Relaxed crystal structures

TlYP2Se6 (P21), relaxed in HSEsol:
{"group": "P2_1", "cell": {"a": 6.705, "b": 7.494, "c": 10.216, "beta": 91.38}, "sites": [["Tl", "2a", 0.1808, 0, 0.4935], ["Y", "2a", 0.2848, 0.7789, 0.9979], ["P", "2a", 0.1849, 0.288, 0.8252], ["P", "2a", 0.3099, 0.507, 0.7065], ["Se", "2a", 0.0957, 0.694, 0.2565], ["Se", "2a", 0.097, 0.7192, 0.7326], ["Se", "2a", 0.1301, 0.4129, 0.0167], ["Se", "2a", 0.3491, 0.4117, 0.513], ["Se", "2a", 0.4235, 0.0875, 0.8298], ["Se", "2a", 0.4298, 0.0877, 0.1703]]}

LiYP2Se6 (P-31c), relaxed in HSEsol:
{"group": "P-31c", "cell": {"a": 6.523, "c": 13.869}, "sites": [["Li", "2d", "2/3", "1/3", 0.25], ["Y", "2a", 0, 0, 0.25], ["P", "4f", "1/3", "2/3", 0.1703], ["Se", "12i", 0.3415, 0.3514, 0.1247]]}

LiInP2Se6 (P-31c), relaxed in HSEsol:
{"group": "P-31c", "cell": {"a": 6.374, "c": 13.698}, "sites": [["Li", "2d", "2/3", "1/3", 0.25], ["In", "2a", 0, 0, 0.25], ["P", "4f", "1/3", "2/3", 0.1692], ["Se", "12i", 0.3334, 0.3391, 0.1242]]}

AgScP2Se6 (P-31c), relaxed in HSEsol:
{"group": "P-31c", "cell": {"a": 6.419, "c": 13.773}, "sites": [["Ag", "2d", "2/3", "1/3", 0.25], ["Sc", "2a", 0, 0, 0.25], ["P", "4f", "1/3", "2/3", 0.1698], ["Se", "12i", 0.3084, 0.3303, 0.1235]]}

LiScP2Se6 (P-31c), relaxed in HSEsol:
{"group": "P-31c", "cell": {"a": 6.385, "c": 13.682}, "sites": [["Li", "2d", "2/3", "1/3", 0.25], ["Sc", "2a", 0, 0, 0.25], ["P", "4f", "1/3", "2/3", 0.17], ["Se", "12i", 0.3192, 0.3324, 0.1251]]}

CaMgP2Se6 (P-31c), relaxed in HSEsol:
{"group": "P-31c", "cell": {"a": 6.552, "c": 13.767}, "sites": [["Ca", "2d", "2/3", "1/3", 0.25], ["Mg", "2a", 0, 0, 0.25], ["P", "4f", "1/3", "2/3", 0.1695], ["Se", "12i", 0.3044, 0.3345, 0.1232]]}

SrCaP2Se6 (P21), relaxed in HSEsol:
{"group": "P2_1", "cell": {"a": 9.639, "b": 7.62, "c": 6.888, "beta": 91.91}, "sites": [["Ca", "2a", -0.0009, 0.385, 0.7161], ["Sr", "2a", 0.503, 0.6076, 0.7892], ["P", "2a", 0.8187, 0.3924, 0.1892], ["P", "2a", 0.6913, 0.6053, 0.3112], ["Se", "2a", 0.018, 0.5118, 0.1321], ["Se", "2a", 0.4859, 0.4984, 0.3528], ["Se", "2a", 0.7102, 0.2952, 0.9281], ["Se", "2a", 0.8016, 0.6976, 0.5728], ["Se", "2a", 0.8171, 0.193, 0.4151], ["Se", "2a", 0.7007, 0.8068, 0.0893]]}

BaSrP2Se6 (P21), relaxed in HSEsol:
{"group": "P2_1", "cell": {"a": 9.966, "b": 7.852, "c": 6.978, "beta": 91.36}, "sites": [["Sr", "2a", 0.0006, 0.385, 0.7138], ["Ba", "2a", 0.4988, 0.5898, 0.7896], ["P", "2a", 0.8195, 0.3837, 0.1946], ["P", "2a", 0.6949, 0.5975, 0.3003], ["Se", "2a", 0.0165, 0.4927, 0.1539], ["Se", "2a", 0.4918, 0.5025, 0.3253], ["Se", "2a", 0.7226, 0.289, 0.9325], ["Se", "2a", 0.7916, 0.6883, 0.5644], ["Se", "2a", 0.8085, 0.1922, 0.4191], ["Se", "2a", 0.7133, 0.7894, 0.0785]]}

Sr2P2Se6 (P21/c), relaxed in HSEsol:
{"group": "P2_1/c", "cell": {"a": 6.961, "b": 7.754, "c": 11.796, "beta": 124.51}, "sites": [["Sr", "4e", 0.2146, 0.1079, 0.2509], ["P", "4e", 0.1215, 0.6059, 0.0637], ["Se", "4e", 0.1098, 0.1975, 0.9458], ["Se", "4e", 0.2777, 0.6996, 0.9589], ["Se", "4e", 0.3667, 0.0022, 0.7661]]}

BaCaP2Se6 (P21), relaxed in HSEsol:
{"group": "P2_1", "cell": {"a": 9.88, "b": 7.724, "c": 6.909, "beta": 91.76}, "sites": [["Ca", "2a", -0.0001, 0.38, 0.7182], ["Ba", "2a", 0.5005, 0.5937, 0.791], ["P", "2a", 0.8247, 0.3856, 0.1918], ["P", "2a", 0.7, 0.6004, 0.3035], ["Se", "2a", 0.019, 0.5048, 0.1382], ["Se", "2a", 0.4938, 0.5076, 0.3257], ["Se", "2a", 0.7243, 0.2884, 0.9287], ["Se", "2a", 0.8019, 0.6893, 0.5689], ["Se", "2a", 0.8213, 0.1904, 0.4191], ["Se", "2a", 0.7185, 0.7976, 0.0827]]}

SrCaP2Se6 (Pc), relaxed in HSEsol:
{"group": "Pc", "cell": {"a": 6.888, "b": 7.615, "c": 11.664, "beta": 124.25}, "sites": [["Sr", "2a", 0.2146, 0.858, 0.251], ["Ca", "2a", 0.7857, 0.6353, 0.7465], ["P", "2a", 0.1274, 0.3577, 0.0619], ["P", "2a", 0.8775, 0.1447, 0.9347], ["Se", "2a", 0.0975, 0.9354, 0.94], ["Se", "2a", 0.8908, 0.5495, 0.0582], ["Se", "2a", 0.2724, 0.4623, 0.9514], ["Se", "2a", 0.7221, 0.0585, 0.0446], ["Se", "2a", 0.3886, 0.7542, 0.7626], ["Se", "2a", 0.6333, 0.7404, 0.2317]]}

SrMgP2Se6 (P-31c), relaxed in HSEsol:
{"group": "P-31c", "cell": {"a": 6.68, "c": 13.811}, "sites": [["Sr", "2d", "2/3", "1/3", 0.25], ["Mg", "2a", 0, 0, 0.25], ["P", "4f", "1/3", "2/3", 0.1692], ["Se", "12i", 0.286, 0.3335, 0.1219]]}

AgAlP2Se6 (C2), relaxed in HSEsol:
{"group": "C2", "cell": {"a": 6.298, "b": 10.911, "c": 7.199, "beta": 106.11}, "sites": [["Al", "2a", 0, 0.3333, 0], ["Ag", "2a", 0, 0.6671, 0], ["P", "4c", 0.0506, 0.0003, 0.159], ["Se", "4c", 0.7442, 0.9809, 0.2441], ["Se", "4c", 0.215, 0.1766, 0.2448], ["Se", "4c", 0.2732, 0.8432, 0.2438]]}

SrCaP2Se6 (P-1), relaxed in HSEsol:
{"group": "P-1", "cell": {"a": 6.9, "b": 7.623, "c": 11.635, "alpha": 90.38, "beta": 124.34, "gamma": 90}, "sites": [["Sr", "2i", 0.2183, 0.1113, 0.2525], ["Ca", "2i", 0.213, 0.3878, 0.7507], ["P", "2i", 0.1261, 0.6063, 0.0632], ["P", "2i", 0.1236, 0.8937, 0.5643], ["Se", "2i", 0.1057, 0.198, 0.9397], ["Se", "2i", 0.102, 0.3113, 0.4431], ["Se", "2i", 0.2765, 0.6972, 0.9524], ["Se", "2i", 0.2742, 0.7948, 0.4545], ["Se", "2i", 0.3692, 0.0125, 0.767], ["Se", "2i", 0.3861, 0.4992, 0.2661]]}

SrCaP2Se6 (R3), relaxed in HSEsol:
{"group": "R3", "cell": {"a": 6.823, "c": 20.76}, "sites": [["Ca", "3a", 0, 0, 0.335], ["Sr", "3a", 0, 0, 0.7305], ["P", "3a", 0, 0, 0.082], ["P", "3a", 0, 0, 0.9756], ["Se", "9b", 0.2451, 0.3434, 0.1119], ["Se", "9b", 0.7332, 0.664, 0.9464]]}
